Relaxed structures from a DFT study of an adlayer of (CH3)3CN on Mo(110)

They can include metastable forms and reference structures, such as a clean host or a free molecule. Learned potentials proposed many of the starting structures, and made any amorphous part.

A slab (C32H72Mo100N8), relaxed in rev-vdW-DF2 with the first 50 atoms held:
212
Lattice="13.6343 0 0 -4.5448 12.8545 0 0 0 25" pbc="T T F"
Mo 0 0 6
Mo 2.727 0 6
Mo 5.454 0 6
Mo 8.181 0 6
Mo 10.907 0 6
Mo -0.909 2.571 6
Mo 1.818 2.571 6
Mo 4.545 2.571 6
Mo 7.272 2.571 6
Mo 9.998 2.571 6
Mo -1.818 5.142 6
Mo 0.909 5.142 6
Mo 3.636 5.142 6
Mo 6.363 5.142 6
Mo 9.089 5.142 6
Mo -2.727 7.713 6
Mo 0 7.713 6
Mo 2.727 7.713 6
Mo 5.454 7.713 6
Mo 8.181 7.713 6
Mo -3.636 10.284 6
Mo -0.909 10.284 6
Mo 1.818 10.284 6
Mo 4.545 10.284 6
Mo 7.272 10.284 6
Mo 0.909 1.286 8.226
Mo 3.636 1.286 8.226
Mo 6.363 1.286 8.226
Mo 9.089 1.286 8.226
Mo 11.816 1.286 8.226
Mo 0 3.856 8.226
Mo 2.727 3.856 8.226
Mo 5.454 3.856 8.226
Mo 8.181 3.856 8.226
Mo 10.907 3.856 8.226
Mo -0.909 6.427 8.226
Mo 1.818 6.427 8.226
Mo 4.545 6.427 8.226
Mo 7.272 6.427 8.226
Mo 9.999 6.427 8.226
Mo -1.818 8.998 8.226
Mo 0.909 8.998 8.226
Mo 3.636 8.998 8.226
Mo 6.363 8.998 8.226
Mo 9.089 8.998 8.226
Mo -2.727 11.569 8.226
Mo 0 11.569 8.226
Mo 2.727 11.569 8.226
Mo 5.454 11.569 8.226
Mo 8.181 11.569 8.226
Mo 5.45 0.022 10.441
Mo -0.898 2.546 10.404
Mo 1.844 2.604 10.411
Mo 10.004 2.579 10.435
Mo 6.357 5.139 10.431
Mo 2.735 7.731 10.415
Mo 7.291 10.242 10.434
Mo 1.769 10.306 10.433
Mo -4.539 12.836 10.441
Mo -1.846 12.844 10.438
Mo 4.554 2.568 10.476
Mo 7.265 2.579 10.457
Mo 0.924 5.143 10.464
Mo 3.647 5.138 10.456
Mo 9.095 5.138 10.476
Mo -1.818 5.154 10.474
Mo -0.019 7.73 10.47
Mo 5.46 7.711 10.454
Mo 8.19 7.709 10.485
Mo 10.859 7.753 10.457
Mo -0.946 10.301 10.472
Mo 4.547 10.286 10.466
Mo 9.977 10.276 10.528
Mo 6.382 12.833 10.476
Mo 3.632 12.851 10.47
Mo -0.981 6.453 12.541
Mo 3.546 9.027 12.543
Mo 9.075 1.244 12.605
Mo 3.642 1.273 12.593
Mo 11.903 1.258 12.552
Mo 0.988 1.397 12.562
Mo 8.209 3.836 12.63
Mo 11.005 3.794 12.58
Mo 0.037 3.895 12.628
Mo 1.812 6.447 12.625
Mo 4.556 6.414 12.631
Mo 7.281 6.421 12.569
Mo 0.921 8.982 12.598
Mo 5.472 11.502 12.631
Mo -0.046 11.587 12.616
Mo 2.722 11.616 12.635
Mo 6.34 1.313 12.659
Mo 2.703 3.915 12.678
Mo 5.415 3.863 12.674
Mo 9.952 6.412 12.712
Mo 6.348 8.924 12.687
Mo -1.94 8.994 12.718
Mo 8.081 11.343 12.701
Mo -2.908 11.6 12.681
Mo 8.938 8.835 13.624
N 0.017 0.035 13.772
N 9.707 4.662 13.906
N 4.829 8.086 13.87
N -0.339 10.037 13.892
N 4.935 2.224 13.99
N 1.321 4.926 13.999
N 4.207 12.512 13.977
H -1.288 7.945 14.434
H 11.225 1.053 14.66
H 6.965 11.644 14.657
H 12.611 2.21 14.774
H 6.763 1.267 14.941
H 2.545 1.524 14.95
H 8.378 1.986 15.042
H 2.747 3.299 14.966
H -0.674 6.208 15.042
H 7.529 3.872 15.146
H -2.793 10.85 15.087
H 1.977 11.576 15.068
C 13.122 0.141 15.177
C 12.169 1.306 15.208
H 7.637 5.63 15.223
H 2.783 9.062 15.186
H -1.42 12.002 15.213
H 10.047 2.539 15.344
H 4.874 5.98 15.332
H 0.755 7.234 15.327
H 2.727 7.315 15.327
C 4.716 8.112 15.342
C -1.609 8.592 15.3
H -2.693 8.725 15.272
C -0.846 9.905 15.281
H 5.118 10.214 15.32
H 4.899 0.024 15.378
C 4.536 2.173 15.447
H -0.773 3.988 15.423
C 9.54 4.645 15.382
H 8.392 10.847 15.419
C 7.777 11.749 15.428
C 3.802 12.718 15.406
C 7.719 1.239 15.49
C 3.037 2.364 15.472
C 1.064 5.078 15.478
N 8.893 8.839 15.463
C 8.047 4.704 15.649
H 9.869 6.776 15.617
C -1.815 11.046 15.573
H 0.645 2.967 15.736
H 5.176 4.226 15.724
C 0.235 6.328 15.659
H 6.383 6.825 15.682
C 3.243 8.204 15.699
H 6.544 9.215 15.657
H 3.229 5.252 15.774
H 11.327 5.753 15.757
C 2.794 11.658 15.81
C 5.31 6.826 15.881
C 5.468 9.325 15.86
H 3.274 10.685 15.907
C 10.14 3.392 16.017
C 0.187 3.933 15.956
C 10.262 5.825 15.998
C 4.775 0.81 16.135
H 1.058 9.237 16.12
H 1.061 1.245 16.214
H 11.861 1.543 16.233
H 11.201 3.55 16.227
H -1.37 7.961 16.155
C 0.486 0.327 16.317
C 5.194 3.278 16.271
H 10.19 0.601 16.356
C 2.321 5.181 16.375
C 0.231 9.907 16.368
H 7.249 11.822 16.377
H -3.371 12.347 16.413
H 7.524 1.53 16.533
H 2.673 2.397 16.509
H 6.232 3.04 16.508
H 0.62 10.911 16.547
H 5.373 11.704 16.546
C 4.893 12.679 16.486
H 7.807 4.658 16.724
H -0.075 6.443 16.712
H -1.989 11.132 16.656
H 3.912 0.547 16.763
H 5.651 0.816 16.788
H 3.092 8.297 16.788
H 2.351 11.911 16.784
H 8.123 6.708 16.917
H 5.304 9.463 16.942
H 9.639 3.154 16.969
H -0.001 4.002 17.042
H 2.414 4.313 17.035
H 2.268 6.067 17.02
H 5.135 6.69 16.961
C 8.879 8.774 16.974
H 10.157 5.79 17.093
H 4.658 3.41 17.225
H -0.084 0.402 17.258
H -0.226 9.555 17.307
H 10.783 7.684 17.39
H -2.706 9.458 17.427
H 7.288 10.242 17.445
H 8.945 0.005 17.456
C 7.995 7.62 17.491
H 6.94 7.901 17.474
C 10.272 8.611 17.645
H 8.946 10.909 17.569
C 8.322 10.02 17.713
H 8.262 7.406 18.538
H 10.105 8.602 18.732
H 8.333 9.778 18.786

A slab (C32H72Mo100N8), relaxed in rev-vdW-DF2 with the first 50 atoms held:
212
Lattice="13.6343 0 0 -4.5448 12.8545 0 0 0 25" pbc="T T F"
Mo 0 0 6
Mo 2.727 0 6
Mo 5.454 0 6
Mo 8.181 0 6
Mo 10.907 0 6
Mo -0.909 2.571 6
Mo 1.818 2.571 6
Mo 4.545 2.571 6
Mo 7.272 2.571 6
Mo 9.998 2.571 6
Mo -1.818 5.142 6
Mo 0.909 5.142 6
Mo 3.636 5.142 6
Mo 6.363 5.142 6
Mo 9.089 5.142 6
Mo -2.727 7.713 6
Mo 0 7.713 6
Mo 2.727 7.713 6
Mo 5.454 7.713 6
Mo 8.181 7.713 6
Mo -3.636 10.284 6
Mo -0.909 10.284 6
Mo 1.818 10.284 6
Mo 4.545 10.284 6
Mo 7.272 10.284 6
Mo 0.909 1.286 8.226
Mo 3.636 1.286 8.226
Mo 6.363 1.286 8.226
Mo 9.089 1.286 8.226
Mo 11.816 1.286 8.226
Mo 0 3.856 8.226
Mo 2.727 3.856 8.226
Mo 5.454 3.856 8.226
Mo 8.181 3.856 8.226
Mo 10.907 3.856 8.226
Mo -0.909 6.427 8.226
Mo 1.818 6.427 8.226
Mo 4.545 6.427 8.226
Mo 7.272 6.427 8.226
Mo 9.999 6.427 8.226
Mo -1.818 8.998 8.226
Mo 0.909 8.998 8.226
Mo 3.636 8.998 8.226
Mo 6.363 8.998 8.226
Mo 9.089 8.998 8.226
Mo -2.727 11.569 8.226
Mo 0 11.569 8.226
Mo 2.727 11.569 8.226
Mo 5.454 11.569 8.226
Mo 8.181 11.569 8.226
Mo 5.446 0.018 10.444
Mo -0.901 2.545 10.413
Mo 1.839 2.602 10.42
Mo 7.259 2.572 10.443
Mo 10.004 2.582 10.433
Mo 6.356 5.144 10.434
Mo 2.742 7.731 10.411
Mo 5.463 7.705 10.45
Mo 7.293 10.243 10.423
Mo 1.774 10.302 10.434
Mo -4.535 12.84 10.441
Mo -1.844 12.847 10.442
Mo 4.55 2.568 10.475
Mo 0.924 5.141 10.466
Mo 3.644 5.133 10.453
Mo 9.089 5.141 10.47
Mo -1.817 5.155 10.477
Mo -0.018 7.727 10.473
Mo 8.19 7.709 10.486
Mo 10.86 7.752 10.458
Mo -0.945 10.3 10.481
Mo 4.554 10.287 10.466
Mo 9.985 10.28 10.523
Mo 3.634 12.85 10.468
Mo 6.383 12.835 10.479
Mo -0.981 6.463 12.55
Mo 3.572 9.017 12.533
Mo 9.086 1.248 12.594
Mo 3.636 1.281 12.595
Mo 6.34 1.316 12.646
Mo 11.904 1.254 12.568
Mo 0.98 1.391 12.575
Mo 8.189 3.847 12.607
Mo 10.984 3.804 12.573
Mo 0.03 3.901 12.648
Mo 1.823 6.44 12.614
Mo 4.565 6.417 12.631
Mo 7.289 6.438 12.597
Mo 0.936 8.967 12.595
Mo 5.499 11.508 12.641
Mo -0.031 11.57 12.616
Mo 2.735 11.619 12.631
Mo 2.695 3.919 12.691
Mo 5.435 3.883 12.668
Mo 9.969 6.447 12.693
Mo -1.925 9.006 12.718
Mo 6.392 8.953 12.677
Mo 8.096 11.373 12.676
Mo -2.902 11.613 12.692
Mo 8.966 8.887 13.639
N 13.562 0.081 13.799
N 9.62 4.655 13.879
N 4.883 8.068 13.858
N -0.31 9.987 13.896
N 4.941 2.243 13.964
N 1.299 4.948 14.015
N 4.223 12.514 13.963
H -1.457 8.02 14.65
H 11.249 1.194 14.723
H 6.762 1.276 14.856
H 8.366 2.053 14.902
H 12.65 2.326 14.863
H 2.622 1.606 14.997
H 2.788 3.384 14.971
H -2.635 11.076 15.045
H 6.918 11.761 15.034
H -1.156 12.102 15.009
H 11.587 5.424 15.146
H -0.58 6.43 15.057
H 2.801 9.135 15.106
H 4.96 10.359 15.059
H 2.011 11.634 15.073
C 13.132 0.246 15.235
H 7.45 4.684 15.25
H 0.901 7.375 15.214
C 12.19 1.424 15.284
H 2.796 7.391 15.319
C 4.757 8.247 15.319
C -0.779 9.986 15.306
C 7.729 1.303 15.389
C 4.601 2.28 15.432
H 10.098 2.677 15.36
C 9.6 4.788 15.366
H 8.107 6.331 15.403
H 10.444 6.784 15.359
C 3.824 12.786 15.381
H 5.07 0.146 15.514
C 3.105 2.463 15.491
H 5.157 4.358 15.537
C 1.107 5.21 15.494
C -1.636 8.742 15.486
N 8.92 8.889 15.472
H -2.701 8.965 15.49
H 6.478 9.535 15.478
H 8.418 10.959 15.526
C -1.629 11.236 15.492
H -0.753 4.107 15.627
H 5.088 6.143 15.599
C 0.355 6.518 15.624
H 3.281 5.438 15.664
C 10.706 5.769 15.696
C 3.279 8.307 15.656
C 5.4 9.568 15.681
C 7.825 11.867 15.657
C 8.217 5.293 15.752
C 2.806 11.756 15.832
H 6.51 7.146 15.897
H 1.011 1.537 16.044
C 5.428 7.087 16.038
H 3.267 10.785 16.01
H 0.684 3.164 16.061
C 5.302 3.442 16.124
C 9.932 3.471 16.09
C 0.22 4.147 16.13
C 0.613 0.544 16.224
C 4.865 0.967 16.209
H 6.377 3.267 16.214
H 1.087 9.257 16.191
H -3.107 12.695 16.168
H 10.186 0.735 16.327
H 11.885 1.648 16.315
C 2.413 5.308 16.318
H 7.528 1.646 16.414
H -1.388 8.172 16.389
C 0.307 9.998 16.384
H 2.759 2.512 16.534
H 0.758 10.982 16.497
C 4.909 12.799 16.467
H -1.764 11.469 16.555
H 5.419 11.841 16.552
H 10.852 3.576 16.683
H 0.098 6.714 16.679
H 3.116 8.444 16.738
H 5.229 9.802 16.742
H 7.514 11.957 16.707
H 3.983 0.691 16.803
H 9.132 3.16 16.774
H 8.031 5.249 16.837
H 10.947 5.784 16.765
H 2.344 12.081 16.775
H 5.702 1.058 16.908
H 2.575 4.418 16.932
H 2.369 6.162 17.007
C 8.978 8.967 16.986
H 9.678 11.067 17.044
H 4.894 3.598 17.137
H 5.197 7.08 17.116
H 0.206 0.53 17.249
H 0.056 4.378 17.196
H -0.169 9.746 17.346
H 8.947 0.135 17.428
H 8.991 6.81 17.442
H 10.606 7.57 17.441
H 6.908 8.38 17.433
H -2.696 9.866 17.415
H 7.164 10.142 17.426
C 9.878 10.109 17.517
C 9.551 7.715 17.678
C 7.612 9.179 17.67
H 9.678 10.222 18.594
H 9.483 7.879 18.764
H 7.779 9.162 18.757

A slab (C32H72Mo100N8), relaxed in rev-vdW-DF2 with the first 50 atoms held:
212
Lattice="13.6343 0 0 -4.5448 12.8545 0 0 0 25" pbc="T T F"
Mo 0 0 6
Mo 2.727 0 6
Mo 5.454 0 6
Mo 8.181 0 6
Mo 10.907 0 6
Mo -0.909 2.571 6
Mo 1.818 2.571 6
Mo 4.545 2.571 6
Mo 7.272 2.571 6
Mo 9.998 2.571 6
Mo -1.818 5.142 6
Mo 0.909 5.142 6
Mo 3.636 5.142 6
Mo 6.363 5.142 6
Mo 9.089 5.142 6
Mo -2.727 7.713 6
Mo 0 7.713 6
Mo 2.727 7.713 6
Mo 5.454 7.713 6
Mo 8.181 7.713 6
Mo -3.636 10.284 6
Mo -0.909 10.284 6
Mo 1.818 10.284 6
Mo 4.545 10.284 6
Mo 7.272 10.284 6
Mo 0.909 1.286 8.226
Mo 3.636 1.286 8.226
Mo 6.363 1.286 8.226
Mo 9.089 1.286 8.226
Mo 11.816 1.286 8.226
Mo 0 3.856 8.226
Mo 2.727 3.856 8.226
Mo 5.454 3.856 8.226
Mo 8.181 3.856 8.226
Mo 10.907 3.856 8.226
Mo -0.909 6.427 8.226
Mo 1.818 6.427 8.226
Mo 4.545 6.427 8.226
Mo 7.272 6.427 8.226
Mo 9.999 6.427 8.226
Mo -1.818 8.998 8.226
Mo 0.909 8.998 8.226
Mo 3.636 8.998 8.226
Mo 6.363 8.998 8.226
Mo 9.089 8.998 8.226
Mo -2.727 11.569 8.226
Mo 0 11.569 8.226
Mo 2.727 11.569 8.226
Mo 5.454 11.569 8.226
Mo 8.181 11.569 8.226
Mo 13.612 0.019 10.443
Mo 12.723 2.541 10.435
Mo 1.825 2.58 10.429
Mo 7.258 2.559 10.445
Mo 10.002 2.583 10.439
Mo 9.105 5.137 10.447
Mo 6.377 5.16 10.404
Mo -2.709 7.723 10.393
Mo 2.735 7.724 10.413
Mo 5.394 7.736 10.447
Mo -1.833 12.846 10.438
Mo 5.485 0.003 10.458
Mo 4.549 2.566 10.466
Mo -1.813 5.138 10.465
Mo 0.904 5.128 10.466
Mo 3.631 5.153 10.463
Mo 0.003 7.714 10.469
Mo 8.185 7.709 10.452
Mo -0.909 10.297 10.469
Mo 1.844 10.266 10.476
Mo 4.542 10.29 10.499
Mo 7.266 10.264 10.455
Mo 9.98 10.291 10.481
Mo 3.643 12.846 10.491
Mo 6.37 12.84 10.514
Mo 7.203 6.414 12.491
Mo 0.893 1.251 12.644
Mo 3.606 1.275 12.584
Mo 9.04 1.265 12.631
Mo 8.195 3.815 12.618
Mo 10.923 3.829 12.605
Mo 0.001 3.87 12.62
Mo 2.683 3.852 12.606
Mo 5.464 3.882 12.588
Mo 4.526 6.387 12.565
Mo 10.008 6.411 12.619
Mo -0.928 6.457 12.612
Mo 9.146 8.921 12.606
Mo -1.816 8.982 12.62
Mo 1.005 8.952 12.568
Mo 6.386 9.03 12.606
Mo -2.74 11.611 12.588
Mo 6.296 1.325 12.706
Mo 11.833 1.286 12.651
Mo 1.781 6.394 12.659
Mo 0.034 11.548 12.651
Mo 2.687 11.563 12.675
Mo 5.43 11.551 12.707
Mo 8.179 11.546 12.794
Mo 3.67 8.872 13.121
N 4.894 2.414 13.927
N 9.526 4.853 13.935
N -1.383 10.752 13.9
N 0.413 5.401 14.011
N 7.904 9.829 13.982
N 4.144 12.602 14.021
N 13.224 0.293 14.077
H 11.7 2.357 14.614
H 2.399 2.906 14.614
H 7.161 5.847 14.743
H -2.003 8.383 14.686
H 6.288 0.633 14.797
H 3.415 4.407 14.86
H 6.08 7.928 14.906
N 3.803 8.61 14.899
H 0.669 2.521 15.028
H 7.154 4.101 14.984
H -1.562 6.815 15.038
H 7.832 7.573 14.975
H 10.234 9.42 15.023
H 2.139 11.168 15.027
H 3.337 0.705 15.126
H 10.909 0.818 15.121
H 7.555 1.899 15.123
H 11.686 4.647 15.13
H 5.377 10.188 15.067
H -0.014 7.662 15.205
H 6.552 11.53 15.16
C 4.401 2.554 15.332
C 3.157 3.408 15.252
H 0.479 9.565 15.303
C -1.523 10.401 15.336
C 11.687 1.544 15.386
C 7.574 5.042 15.373
C 9.09 4.968 15.369
H 3.758 6.135 15.373
H 9.662 7.066 15.407
C 7.018 8.13 15.447
C -2.393 9.165 15.363
C 7.43 9.588 15.378
C 3.625 12.699 15.429
C 13.02 0.837 15.485
C 7.137 0.939 15.451
H 9.316 2.838 15.508
C 0.01 5.504 15.461
C -0.627 6.858 15.618
C 6.276 10.552 15.585
H -3.071 11.886 15.562
H -0.725 3.499 15.693
H 1.475 1.138 15.793
C 0.564 1.741 15.795
C -1.085 4.511 15.793
H 3.591 10.568 15.82
C 2.908 11.412 15.788
C 3.978 1.2 15.875
H 1.616 7.789 15.947
C -0.162 10.171 15.96
H 4.81 0.524 16.093
H 5.323 4.352 16.104
C 9.665 6.197 16.081
H 0.338 11.135 16.108
H 2.71 3.533 16.238
C 9.416 3.705 16.173
H 2.067 5.654 16.185
H 5.276 6.562 16.173
C -2.255 11.454 16.157
H 11.397 2.03 16.323
C 4.188 6.631 16.255
C 3.724 8.093 16.276
H 9.143 10.569 16.332
C 5.273 3.291 16.359
H 7.196 5.2 16.396
H 10.689 6.031 16.42
H -2.448 8.706 16.361
H 6.723 1.046 16.462
H 6.284 2.908 16.482
C 1.099 5.29 16.512
H 6.921 7.767 16.479
C 8.466 9.741 16.503
H -1.596 12.243 16.508
C 9.125 0.192 16.594
H 9.392 1.25 16.602
H 10.425 3.721 16.587
H 9.047 8.823 16.626
H 6.027 10.68 16.643
H 5.491 12.457 16.63
H -0.887 7.083 16.666
C 2.266 8.202 16.718
H 7.61 12.027 16.671
C 8.361 12.805 16.741
H 3.4 1.339 16.803
H 0.466 2.211 16.787
H 1.176 4.232 16.777
H -1.394 4.656 16.843
H 2.399 11.518 16.76
H 2.009 9.253 16.875
H -0.251 9.669 16.937
H 8.714 3.59 17.015
H 9.055 6.439 16.966
H -2.679 10.974 17.053
H -4.321 12.373 17.054
H 3.881 6.101 17.17
H 4.766 3.216 17.336
H 5.591 8.762 17.306
H 0.818 5.825 17.431
C 4.508 8.798 17.417
H 7.935 9.918 17.453
H 4.028 12.851 17.528
H 12.592 0.627 17.553
H 4.194 9.839 17.562
H 2.104 7.664 17.664
H 4.257 8.253 18.341

A slab (C32H72Mo100N8), relaxed in rev-vdW-DF2 with the first 50 atoms held:
212
Lattice="13.6343 0 0 -4.5448 12.8545 0 0 0 25" pbc="T T F"
Mo 0 0 6
Mo 2.727 0 6
Mo 5.454 0 6
Mo 8.181 0 6
Mo 10.907 0 6
Mo -0.909 2.571 6
Mo 1.818 2.571 6
Mo 4.545 2.571 6
Mo 7.272 2.571 6
Mo 9.998 2.571 6
Mo -1.818 5.142 6
Mo 0.909 5.142 6
Mo 3.636 5.142 6
Mo 6.363 5.142 6
Mo 9.089 5.142 6
Mo -2.727 7.713 6
Mo 0 7.713 6
Mo 2.727 7.713 6
Mo 5.454 7.713 6
Mo 8.181 7.713 6
Mo -3.636 10.284 6
Mo -0.909 10.284 6
Mo 1.818 10.284 6
Mo 4.545 10.284 6
Mo 7.272 10.284 6
Mo 0.909 1.286 8.226
Mo 3.636 1.286 8.226
Mo 6.363 1.286 8.226
Mo 9.089 1.286 8.226
Mo 11.816 1.286 8.226
Mo 0 3.856 8.226
Mo 2.727 3.856 8.226
Mo 5.454 3.856 8.226
Mo 8.181 3.856 8.226
Mo 10.907 3.856 8.226
Mo -0.909 6.427 8.226
Mo 1.818 6.427 8.226
Mo 4.545 6.427 8.226
Mo 7.272 6.427 8.226
Mo 9.999 6.427 8.226
Mo -1.818 8.998 8.226
Mo 0.909 8.998 8.226
Mo 3.636 8.998 8.226
Mo 6.363 8.998 8.226
Mo 9.089 8.998 8.226
Mo -2.727 11.569 8.226
Mo 0 11.569 8.226
Mo 2.727 11.569 8.226
Mo 5.454 11.569 8.226
Mo 8.181 11.569 8.226
Mo 5.466 0.024 10.435
Mo 12.734 2.538 10.414
Mo 1.835 2.602 10.419
Mo 10.01 2.581 10.445
Mo 6.361 5.142 10.425
Mo 2.734 7.73 10.411
Mo 5.458 7.706 10.448
Mo 7.285 10.24 10.42
Mo 1.782 10.314 10.407
Mo -4.533 12.833 10.423
Mo -1.838 12.828 10.44
Mo 8.178 0.009 10.481
Mo 4.551 2.573 10.47
Mo 7.27 2.583 10.468
Mo 0.925 5.139 10.472
Mo 3.642 5.134 10.462
Mo 9.102 5.137 10.484
Mo -1.813 5.153 10.49
Mo -0.02 7.729 10.464
Mo 8.194 7.707 10.486
Mo 10.863 7.74 10.457
Mo -0.942 10.294 10.477
Mo 4.551 10.291 10.467
Mo 9.988 10.268 10.531
Mo 6.377 12.831 10.479
Mo 11.921 1.233 12.547
Mo 0.984 8.972 12.519
Mo 3.565 9.036 12.533
Mo 9.105 1.246 12.628
Mo 3.638 1.311 12.561
Mo 1.002 1.377 12.566
Mo 8.215 3.848 12.639
Mo 11.024 3.769 12.603
Mo 1.813 6.413 12.63
Mo 4.553 6.421 12.627
Mo 7.301 6.429 12.569
Mo -0.988 6.503 12.56
Mo 8.096 11.303 12.648
Mo 5.467 11.515 12.647
Mo -0.03 11.601 12.63
Mo 2.702 11.646 12.634
Mo 6.317 1.34 12.685
Mo 0.036 3.889 12.652
Mo 2.706 3.912 12.712
Mo 5.437 3.893 12.664
Mo 9.955 6.409 12.743
Mo 6.354 8.928 12.692
Mo -1.954 9.011 12.722
Mo -2.842 11.573 12.709
Mo 8.9 8.82 13.661
N 9.095 12.804 13.695
N 9.736 4.663 13.921
N 4.839 8.099 13.864
N 4.837 2.311 13.98
N 1.262 4.905 14.046
N -1.277 10.72 13.977
N 4.131 12.522 14
H -1.522 8.11 14.511
H 0.642 8.717 14.465
H 1.22 10.425 14.768
H 6.821 12.203 14.818
H 6.772 1.345 14.925
H 2.394 1.724 14.963
H 8.389 2.087 14.995
H 2.669 3.484 15.027
H -0.72 6.311 14.951
H 12.164 1.702 15.107
C 0.58 9.618 15.131
H 10.214 2.522 15.247
H 7.549 3.89 15.162
H 0.775 7.267 15.167
H 2.924 9.241 15.205
H 7.915 10.833 15.237
C 8.856 12.784 15.162
H 4.304 0.131 15.318
H 0.257 1.982 15.275
H 7.71 5.633 15.321
H 4.83 6.007 15.304
H 2.677 7.499 15.26
C 4.731 8.139 15.335
C -0.858 10.06 15.266
H 5.141 10.245 15.334
C 4.427 2.274 15.432
C 9.594 4.607 15.402
C -1.705 8.821 15.377
H -2.77 9.039 15.434
C 7.677 11.888 15.438
C 3.825 12.832 15.443
C 7.735 1.35 15.47
C 2.933 2.523 15.495
H -0.698 3.853 15.537
C 1.001 5.175 15.524
N 8.821 8.84 15.495
H 1.913 11.858 15.453
H -2.647 12.79 15.521
C 13.08 1.329 15.6
C 0.193 6.445 15.567
H 5.162 4.287 15.743
C 8.102 4.679 15.696
H 9.917 6.741 15.658
H 6.36 6.797 15.667
C 3.269 8.316 15.681
H 6.565 9.229 15.654
H -3.428 11.199 15.684
H 3.145 5.531 15.764
H 11.379 5.723 15.81
C 5.286 6.833 15.866
C 5.493 9.343 15.857
C -3.545 12.273 15.88
H 10.364 0.668 16.049
C 10.213 3.33 15.989
C 10.311 5.787 16.037
H 3.253 10.828 16.046
C 2.839 11.837 16.037
C 4.593 0.893 16.057
H 0.976 9.247 16.086
C 0.127 4.134 16.206
H -1.41 8.202 16.229
C 5.142 3.33 16.273
H 11.252 3.505 16.284
C 9.56 0.022 16.406
H 5.604 0.688 16.408
C 2.265 5.374 16.389
H 7.532 1.675 16.502
H 2.591 2.538 16.541
H 6.17 3.043 16.497
H 0.687 3.25 16.503
H 7.38 11.98 16.482
H -0.122 6.683 16.596
C -0.858 10.823 16.612
H 5.406 11.874 16.596
H 12.946 1.403 16.693
H 0.006 11.487 16.689
H 7.881 4.587 16.772
H 3.108 8.383 16.771
H -1.759 11.39 16.833
H 3.923 0.803 16.926
H 9.664 2.997 16.882
H 5.102 6.686 16.943
H 5.325 9.468 16.939
H 2.456 4.512 17.036
H 2.151 6.247 17.047
H 8.118 6.683 16.966
C 8.776 8.781 17.006
H -3.628 12.436 16.968
H -0.298 4.569 17.126
H 10.191 5.749 17.132
H 2.598 12.111 17.078
H 4.62 3.47 17.233
H 9.205 0.425 17.369
H 10.711 7.756 17.418
H -0.738 10.064 17.401
H 7.159 10.246 17.414
C 7.925 7.601 17.514
H 6.86 7.833 17.457
H -2.856 9.537 17.523
H 8.806 10.905 17.611
C 10.159 8.653 17.699
C 8.178 10.018 17.724
H 8.164 7.422 18.574
H 9.972 8.6 18.781
H 8.144 9.773 18.797
